Relaxed surfaces of Al3BC3 (P63cm)

Miller indices refer to the conventional cell with roughly a = 5.9 Å, c = 15.9 Å. A slab's termination, or an adsorbate's site, needn't be the most stable one. Unless it was free, the lattice is the bulk crystal's, which may come from another functional.

A (11-20) slab (72 Al, 24 B and 72 C atoms), relaxed in r2SCAN:
168
Lattice="10.2207 0 0 0 15.8536 0 0 0 24.8946" pbc="T T F"
C 0 0.223 6.992
C 3.404 0.263 6.983
C 6.817 0.263 6.983
Al 0 2.142 6.981
Al 3.474 2.166 7.084
Al 6.747 2.166 7.084
Al 3.327 14.211 7.079
Al 6.894 14.211 7.079
Al 0 14.174 7.184
C 1.704 2.778 7.736
C 8.517 2.778 7.736
C 5.11 3.028 7.744
C 1.702 13.356 7.779
C 8.519 13.356 7.779
C 5.11 13.679 7.772
Al 5.11 0.012 7.9
Al 1.704 0.439 7.906
Al 8.517 0.439 7.906
B 1.695 4.25 7.947
B 8.525 4.25 7.947
B 5.11 4.495 7.915
B 1.713 11.888 7.911
B 8.508 11.888 7.911
B 5.11 12.223 7.973
C 1.711 10.504 8.203
C 8.51 10.504 8.203
C 5.11 10.859 8.247
C 1.695 5.61 8.256
C 8.526 5.61 8.256
C 5.11 5.858 8.259
Al 5.11 7.809 8.394
Al 1.704 8.495 8.365
Al 8.516 8.495 8.365
Al 0 6.161 9.024
Al 3.51 10.25 9.094
Al 6.711 10.25 9.094
Al 3.3 6.122 9.199
Al 6.92 6.122 9.199
C 0 8.203 9.171
C 3.412 8.195 9.164
C 6.809 8.195 9.164
Al 0 10.28 9.243
Al 5.11 2.31 9.726
Al 1.638 2.325 9.833
Al 8.583 2.325 9.833
Al 1.775 14.079 9.788
Al 8.445 14.079 9.788
C 1.704 0.271 9.863
C 5.11 0.27 9.861
C 8.517 0.271 9.863
Al 5.11 14.08 9.909
Al 0 0.008 10.828
Al 3.408 0.472 10.829
Al 6.813 0.472 10.829
C 3.409 2.724 10.766
C 6.811 2.724 10.766
C 0 2.97 10.769
C 3.404 13.473 10.781
C 6.816 13.473 10.781
C 0 13.73 10.773
B 0 4.406 10.947
B 3.405 4.153 10.968
B 6.815 4.153 10.968
B 3.411 12.045 10.962
B 6.81 12.045 10.962
B 0 12.316 10.976
Al 0 7.894 11.138
Al 3.407 8.42 11.139
Al 6.813 8.42 11.139
C 3.405 5.567 11.173
C 6.816 5.567 11.173
C 0 5.811 11.174
C 3.407 10.625 11.165
C 6.814 10.625 11.165
C 0 10.896 11.162
Al 5.11 6.179 12.024
C 1.701 8.206 12.101
C 5.11 8.201 12.104
C 8.52 8.206 12.101
Al 1.634 10.23 12.086
Al 8.587 10.23 12.086
Al 1.775 6.168 12.17
Al 8.446 6.168 12.17
Al 5.11 10.233 12.221
Al 0 2.306 12.674
Al 3.336 14.095 12.725
Al 6.885 14.095 12.725
C 0 0.274 12.79
C 3.41 0.279 12.794
C 6.811 0.279 12.794
Al 3.477 2.303 12.809
Al 6.744 2.303 12.809
Al 0 14.105 12.87
C 1.703 2.698 13.73
C 8.517 2.698 13.73
C 5.11 2.969 13.732
C 1.705 13.494 13.722
C 8.515 13.494 13.722
C 5.11 13.738 13.72
Al 1.703 0.494 13.755
Al 8.518 0.494 13.755
Al 5.11 15.821 13.757
B 1.7 4.118 13.933
B 8.521 4.118 13.933
B 5.11 4.389 13.919
B 1.705 12.079 13.927
B 8.516 12.079 13.927
B 5.11 12.333 13.947
C 1.706 5.547 14.114
C 8.515 5.547 14.114
C 5.11 5.803 14.122
Al 5.11 7.935 14.067
Al 1.703 8.399 14.066
Al 8.518 8.399 14.066
C 1.701 10.65 14.129
C 8.52 10.65 14.129
C 5.11 10.897 14.125
Al 0 6.153 14.985
C 0 8.197 15.033
C 3.406 8.198 15.031
C 6.814 8.198 15.031
Al 3.335 6.153 15.107
Al 6.886 6.153 15.107
Al 3.473 10.252 15.062
Al 6.748 10.252 15.062
Al 0 10.237 15.168
C 1.698 0.269 15.731
C 5.11 0.276 15.724
C 8.522 0.269 15.731
Al 5.11 2.353 15.652
Al 1.81 14.049 15.696
Al 8.411 14.049 15.696
Al 1.6 2.324 15.8
Al 8.62 2.324 15.8
Al 5.11 14.088 15.87
Al 3.406 0.568 16.53
Al 6.815 0.568 16.53
Al 0 15.735 16.501
C 0 2.932 16.648
C 3.415 13.537 16.639
C 6.805 13.537 16.639
C 0 13.785 16.635
C 3.399 2.577 16.691
C 6.821 2.577 16.691
B 0 4.296 16.922
B 3.415 12.176 16.948
B 6.806 12.176 16.948
B 3.397 3.961 16.983
B 6.824 3.961 16.983
Al 0 7.939 16.995
Al 3.406 8.366 16.988
Al 6.814 8.366 16.988
B 0 12.422 16.98
C 3.408 5.429 17.115
C 6.812 5.429 17.115
C 0 5.753 17.123
C 3.406 10.705 17.159
C 6.814 10.705 17.159
C 0 10.955 17.151
Al 5.11 6.247 17.711
Al 1.784 6.284 17.816
Al 8.437 6.284 17.816
Al 1.637 10.093 17.81
Al 8.584 10.093 17.81
C 1.707 8.189 17.912
C 5.11 8.15 17.902
C 8.514 8.189 17.912
Al 5.11 10.069 17.913

A (0001) slab (18 Al, 6 B and 18 C atoms), relaxed in r2SCAN with the first 18 atoms held:
42
Lattice="5.9009 0 0 -2.9505 5.1103 0 0 0 27.9432" pbc="T T F"
Al 3.851 0 10.847
Al 1.025 1.775 10.847
Al -1.925 3.335 10.847
Al 0 0 12.6
C 3.935 0 12.869
C 0.983 1.702 12.869
C -1.968 3.408 12.869
Al 2.95 1.703 13.056
Al 0 3.407 13.056
Al 4.012 0 14.887
Al 0.944 1.636 14.887
Al -2.006 3.475 14.887
C 2.95 1.703 15.299
C 0 3.407 15.299
C 0 0 15.548
B 2.95 1.703 16.735
B 0 3.407 16.735
B 0 0 16.986
Al 1.958 0 7.205
Al -0.979 1.695 7.205
Al 1.972 3.415 7.205
C 2.95 1.703 7.302
C 0 3.407 7.302
C 0 0 7.46
B 2.95 1.703 8.792
B 0 3.407 8.792
B 0 0 8.959
C 2.95 1.703 10.221
C 0 3.407 10.221
C 0 0 10.389
C 2.95 1.703 18.156
C 0 3.407 18.156
C 0 0 18.405
Al 2.031 0 18.822
Al -1.016 1.759 18.822
Al 1.935 3.351 18.822
Al 0 0 20.802
C 1.996 0 20.841
C -0.998 1.729 20.841
C 1.952 3.382 20.841
Al 2.95 1.703 21.082
Al 0 3.407 21.082

A (10-10) slab (54 Al, 18 B and 54 C atoms), relaxed in r2SCAN with the first 42 atoms held:
126
Lattice="5.9009 0 0 0 15.8536 0 0 0 27.6152" pbc="T T F"
Al 2.95 0 12.07
C 4.916 0.269 12.07
Al 4.839 2.287 12.07
C 2.95 2.948 12.07
B 2.95 4.386 12.07
C 2.95 5.81 12.07
Al 0.9 6.174 12.07
Al 2.95 7.927 12.07
C 0.985 8.195 12.07
Al 1.062 10.213 12.07
C 2.95 10.875 12.07
B 2.95 12.313 12.07
C 2.95 13.737 12.07
Al 5 14.101 12.07
Al 2.006 2.287 13.706
Al 3.895 10.213 13.706
C 1.968 0.269 13.772
Al 0 0.456 13.774
C 0 2.698 13.774
B 0 4.134 13.774
C 0 5.568 13.774
Al 3.975 6.174 13.846
C 3.933 8.195 13.772
Al 0 8.383 13.774
C 0 10.625 13.774
B 0 12.061 13.774
C 0 13.495 13.774
Al 1.925 14.101 13.846
Al 1.025 6.174 15.405
Al 4.876 14.101 15.405
C 4.918 0.269 15.479
Al 2.95 0.456 15.477
Al 4.956 2.287 15.545
C 2.95 2.698 15.477
B 2.95 4.134 15.477
C 2.95 5.568 15.477
C 0.983 8.195 15.479
Al 2.95 8.383 15.477
Al 0.944 10.213 15.545
C 2.95 10.625 15.477
B 2.95 12.061 15.477
C 2.95 13.495 15.477
B 0.036 4.437 6.873
B 5.865 12.364 6.873
C 1.966 0.274 6.993
C 0.084 3.021 6.984
C 5.834 5.878 6.964
C 3.935 8.201 6.993
C 5.817 10.948 6.984
C 0.067 13.805 6.964
Al 1.759 2.163 7.099
Al 5.852 7.834 7.051
Al 4.142 10.09 7.099
Al 0.049 15.761 7.051
Al 3.924 6.292 7.181
Al 1.977 14.218 7.181
Al 5.007 2.311 8.518
Al 0.894 10.238 8.518
C 2.988 2.671 8.644
B 2.939 4.098 8.629
C 2.913 10.598 8.644
B 2.962 12.024 8.629
C 4.916 0.269 8.653
Al 2.983 0.501 8.682
C 2.893 5.533 8.659
Al 0.973 6.135 8.721
C 0.985 8.196 8.653
Al 2.918 8.428 8.682
C 3.007 13.46 8.659
Al 4.928 14.062 8.721
Al 3.968 6.174 10.3
Al 1.933 14.101 10.3
C 1.975 0.268 10.374
Al 0.003 0.489 10.362
Al 2.011 2.287 10.442
C 0.006 2.679 10.367
B 5.894 4.115 10.367
C 5.883 5.55 10.381
C 3.926 8.195 10.374
Al 5.898 8.416 10.362
Al 3.89 10.214 10.442
C 5.895 10.606 10.367
B 0.007 12.041 10.367
C 0.018 13.477 10.381
Al 3.888 6.177 17.119
Al 2.013 14.104 17.119
Al 0 0.022 17.184
C 1.973 0.272 17.176
Al 1.934 2.291 17.235
C 0.02 2.93 17.177
B 0.008 4.367 17.181
C 5.896 5.799 17.172
Al 0 7.949 17.184
C 3.928 8.199 17.176
Al 3.967 10.217 17.235
C 5.881 10.857 17.177
B 5.893 12.294 17.181
C 0.005 13.726 17.172
Al 4.93 2.331 18.831
Al 0.971 10.258 18.831
Al 2.984 0.043 18.868
C 4.916 0.27 18.894
C 3.007 2.929 18.886
B 2.961 4.364 18.919
C 2.911 5.791 18.907
Al 2.917 7.969 18.868
C 0.984 8.196 18.894
C 2.894 10.855 18.886
B 2.94 12.29 18.919
C 2.99 13.718 18.907
Al 0.896 6.153 19.029
Al 5.005 14.08 19.029
Al 1.976 2.173 20.365
Al 4.141 6.301 20.449
Al 3.925 10.1 20.365
Al 1.76 14.228 20.449
Al 0.049 0.629 20.497
Al 5.852 8.556 20.497
C 1.966 0.264 20.556
C 0.067 2.585 20.588
C 5.816 5.442 20.56
C 3.935 8.191 20.556
C 5.834 10.512 20.588
C 0.085 13.369 20.56
B 5.864 4.027 20.676
B 0.036 11.954 20.676

A (11-21) slab (72 Al, 24 B and 72 C atoms), relaxed in r2SCAN with the first 74 atoms held:
168
Lattice="10.2207 0 0 5.1103 16.1258 0 0 0 26.002" pbc="T T F"
Al 8.517 7.702 10.855
Al 11.924 7.702 10.855
Al 6.886 13.511 10.893
Al 13.556 13.511 10.893
Al 10.221 13.488 11.016
Al 10.221 5.365 11.336
C 8.517 9.906 11.265
C 11.924 9.906 11.265
C 5.11 10.152 11.311
C 6.812 15.49 11.305
C 10.221 15.49 11.303
C 13.629 15.49 11.305
Al 3.335 5.342 11.459
Al 6.886 5.342 11.459
B 8.517 11.318 11.528
B 11.924 11.318 11.528
Al 5.11 1.363 11.597
B 5.11 11.565 11.574
Al 1.636 1.341 11.712
Al 8.585 1.341 11.712
C 3.408 7.337 11.787
C 6.812 7.337 11.787
C 10.221 7.337 11.789
C 8.517 12.727 11.79
C 11.924 12.727 11.79
C 5.11 12.965 11.835
Al 3.475 9.328 12.118
Al 6.746 9.328 12.118
Al 10.221 9.307 12.234
Al 5.11 15.046 12.222
Al 8.517 15.495 12.305
Al 11.924 15.495 12.305
C 3.407 1.573 12.716
C 6.814 1.573 12.716
C 10.221 1.819 12.761
B 3.407 2.985 12.978
B 6.814 2.985 12.978
B 10.221 3.232 13.024
C 3.407 4.395 13.241
C 6.814 4.395 13.241
C 10.221 4.633 13.285
Al 10.221 6.713 13.672
Al 3.407 7.162 13.756
Al 6.814 7.162 13.756
Al 8.445 12.971 13.794
Al 11.996 12.971 13.794
Al 5.11 12.948 13.917
Al 5.11 4.825 14.237
C 3.407 9.366 14.166
C 6.814 9.366 14.166
C 10.221 9.612 14.212
C 5.11 14.951 14.203
C 8.519 14.95 14.206
C 11.923 14.95 14.206
Al 1.775 4.803 14.359
Al 8.445 4.803 14.359
B 6.814 10.778 14.429
B 13.628 10.778 14.429
Al 10.221 0.823 14.497
B 10.221 11.025 14.475
Al 3.475 0.801 14.612
Al 6.746 0.801 14.612
C 5.11 6.797 14.69
C 8.519 6.798 14.687
C 11.923 6.798 14.687
C 6.814 12.188 14.691
C 13.628 12.188 14.691
C 10.221 12.426 14.735
Al 8.585 8.789 15.019
Al 11.856 8.789 15.019
Al 5.11 8.767 15.134
Al 10.221 14.506 15.123
Al 6.814 14.955 15.206
Al 13.628 14.955 15.206
B 10.087 4.669 7.02
C 10.526 6.042 7.285
C 9.434 3.528 7.501
Al 10.271 7.833 7.925
Al 6.834 8.376 8.239
Al 3.399 8.511 8.171
Al 11.982 14.16 8.249
Al 5.093 14.182 8.29
Al 8.392 14.155 8.271
C 6.842 10.328 8.409
C 3.426 10.415 8.397
C 10.229 10.617 8.404
C 15.28 16.068 8.381
Al 10.016 1.961 8.467
Al 12.056 5.961 8.496
B 6.815 11.744 8.504
B 13.631 11.821 8.507
C 8.465 16.035 8.509
C 11.904 16.03 8.484
Al 8.972 5.578 8.578
Al 4.509 5.946 8.563
B 10.203 12.012 8.578
C 8.533 7.763 8.834
C 5.086 7.851 8.833
C 6.768 13.18 8.78
C 13.624 13.241 8.796
C 10.193 13.461 8.835
Al 3.434 1.745 8.941
Al 6.755 1.746 8.907
C 11.959 7.966 8.899
Al 8.647 9.915 9.214
Al 11.831 9.975 9.242
Al 10.194 15.643 9.333
Al 1.588 0.04 9.397
Al 5.125 10.001 9.356
Al 13.644 16.1 9.424
C 1.649 2.153 9.74
C 5.096 2.391 9.774
C 8.447 2.066 9.871
B 8.539 3.487 10.032
B 1.659 3.565 9.999
B 5.105 3.799 10.064
C 1.71 4.975 10.299
C 8.535 4.894 10.378
C 5.108 5.187 10.366
Al 5.126 7.274 10.801
C 1.696 1.065 15.623
C 8.524 1.065 15.624
C 5.109 1.265 15.653
B 1.724 2.463 15.949
B 8.498 2.463 15.949
B 5.11 2.691 15.897
C 5.111 4.103 16.094
C 1.751 3.879 16.276
C 8.474 3.879 16.276
Al 5.111 6.172 16.563
Al 8.46 6.272 16.615
Al 11.983 6.273 16.615
Al 6.878 12.358 16.689
Al 13.561 12.359 16.688
Al 10.219 12.414 16.831
Al 10.222 4.387 17.09
C 6.778 14.373 17.066
C 10.219 14.412 17.061
C 13.661 14.373 17.066
C 5.113 9.073 17.173
C 8.513 9.091 17.154
C 11.932 9.091 17.154
Al 5.109 0.224 17.395
Al 3.515 4.274 17.435
Al 6.707 4.274 17.434
C 10.221 6.262 17.45
B 5.111 10.504 17.465
B 8.522 10.538 17.501
B 11.92 10.539 17.501
Al 1.484 0.216 17.582
Al 8.735 0.216 17.581
C 3.428 6.257 17.557
C 6.794 6.257 17.556
Al 10.222 8.189 17.622
C 5.108 11.907 17.585
Al 3.416 8.154 17.675
Al 6.807 8.153 17.675
C 8.517 11.948 17.692
C 11.921 11.949 17.691
Al 5.109 13.837 17.767
Al 8.494 14.263 17.927
Al 11.945 14.263 17.926
C 3.313 0.2 18.551
C 6.905 0.199 18.55
C 4.406 2.837 18.653
C 5.818 2.839 18.653
B 3.728 1.5 18.857
B 6.494 1.5 18.856
